Relaxed structures: CaInN

In CaInN, a fraction x of the Ca atoms was replaced by Zn. Every composition used one cell of 12 atoms with 4 of these sites, and the atoms and the lattice relaxed.

CaInN (P4/nmm), relaxed in r2SCAN (VASP):
{"group": "P4/nmm", "origin": 2, "cell": {"a": 3.657, "c": 8.222}, "sites": [["Ca", "2c", 0.25, 0.25, 0.8668], ["In", "2c", 0.25, 0.25, 0.407], ["N", "2c", 0.25, 0.25, 0.155]]}

CaInN (P4/nmm), relaxed in PBEsol (VASP):
{"group": "P4/nmm", "origin": 2, "cell": {"a": 3.624, "c": 8.167}, "sites": [["Ca", "2c", 0.25, 0.25, 0.1332], ["In", "2c", 0.25, 0.25, 0.5934], ["N", "2c", 0.25, 0.25, 0.8464]]}

CaInN (P4/nmm), relaxed in GAM (VASP):
{"group": "P4/nmm", "origin": 2, "cell": {"a": 3.691, "c": 8.488}, "sites": [["Ca", "2c", 0.25, 0.25, 0.8673], ["In", "2c", 0.25, 0.25, 0.3964], ["N", "2c", 0.25, 0.25, 0.1494]]}

Ca3ZnIn4N4 (I4mm), unstable to distortion according to a learned potential, relaxed in PBEsol (VASP):
{"group": "I4mm", "cell": {"a": 5.014, "c": 16.462}, "sites": [["Ca", "2a", 0, 0, 0.3169], ["Ca", "4b", 0, 0.5, 0.1869], ["In", "2a", 0, 0, 0.0491], ["In", "2a", 0, 0, 0.5499], ["In", "4b", 0, 0.5, 0.4523], ["N", "2a", 0, 0, 0.1746], ["N", "2a", 0, 0, 0.6767], ["N", "4b", 0, 0.5, 0.3268], ["Zn", "2a", 0, 0, 0.8008]]}

Ca3ZnIn4N4 (I4mm), unstable to distortion according to a learned potential, relaxed in GAM (VASP):
{"group": "I4mm", "cell": {"a": 5.124, "c": 17.114}, "sites": [["Ca", "2a", 0, 0, 0.3166], ["Ca", "4b", 0, 0.5, 0.1868], ["In", "2a", 0, 0, 0.0542], ["In", "2a", 0, 0, 0.5545], ["In", "4b", 0, 0.5, 0.4473], ["N", "2a", 0, 0, 0.1767], ["N", "2a", 0, 0, 0.6782], ["N", "4b", 0, 0.5, 0.3249], ["Zn", "2a", 0, 0, 0.8015]]}

CaZnIn2N2 (Imma), unstable to distortion according to a learned potential, relaxed in PBEsol (VASP):
{"group": "Imma", "cell": {"a": 4.862, "b": 4.884, "c": 16.656}, "sites": [["Ca", "4e", 0, 0.25, 0.4378], ["In", "4e", 0, 0.25, 0.1971], ["In", "4e", 0, 0.25, 0.7004], ["N", "4e", 0, 0.25, 0.0716], ["N", "4e", 0, 0.25, 0.5764], ["Zn", "4e", 0, 0.25, 0.9481]]}

CaZnIn2N2 (Imma), unstable to distortion according to a learned potential, relaxed in GAM (VASP):
{"group": "Imma", "cell": {"a": 4.989, "b": 5.0, "c": 17.246}, "sites": [["Ca", "4e", 0, 0.25, 0.9373], ["In", "4e", 0, 0.25, 0.1959], ["In", "4e", 0, 0.25, 0.6934], ["N", "4e", 0, 0.25, 0.0744], ["N", "4e", 0, 0.25, 0.5703], ["Zn", "4e", 0, 0.25, 0.4471]]}

CaZn3In4N4 (I4mm), unstable to distortion according to a learned potential, relaxed in PBEsol (VASP):
{"group": "I4mm", "cell": {"a": 4.419, "c": 19.7}, "sites": [["Ca", "2a", 0, 0, 0.7013], ["In", "2a", 0, 0, 0.4222], ["In", "2a", 0, 0, 0.9301], ["In", "4b", 0, 0.5, 0.0742], ["N", "2a", 0, 0, 0.3088], ["N", "2a", 0, 0, 0.8197], ["N", "4b", 0, 0.5, 0.1855], ["Zn", "2a", 0, 0, 0.2008], ["Zn", "4b", 0, 0.5, 0.2989]]}

ZnInN (P4/nmm), relaxed in r2SCAN (VASP):
{"group": "P4/nmm", "origin": 2, "cell": {"a": 2.993, "c": 10.321}, "sites": [["In", "2c", 0.25, 0.25, 0.3432], ["N", "2c", 0.25, 0.25, 0.1219], ["Zn", "2c", 0.25, 0.25, 0.9043]]}

ZnInN (P4/nmm), relaxed in PBEsol (VASP):
{"group": "P4/nmm", "origin": 2, "cell": {"a": 2.979, "c": 10.188}, "sites": [["In", "2c", 0.25, 0.25, 0.3467], ["N", "2c", 0.25, 0.25, 0.1228], ["Zn", "2c", 0.25, 0.25, 0.9036]]}

ZnInN (P4/nmm), relaxed in GAM (VASP):
{"group": "P4/nmm", "origin": 2, "cell": {"a": 3.13, "c": 9.738}, "sites": [["In", "2c", 0.25, 0.25, 0.6387], ["N", "2c", 0.25, 0.25, 0.8696], ["Zn", "2c", 0.25, 0.25, 0.1009]]}
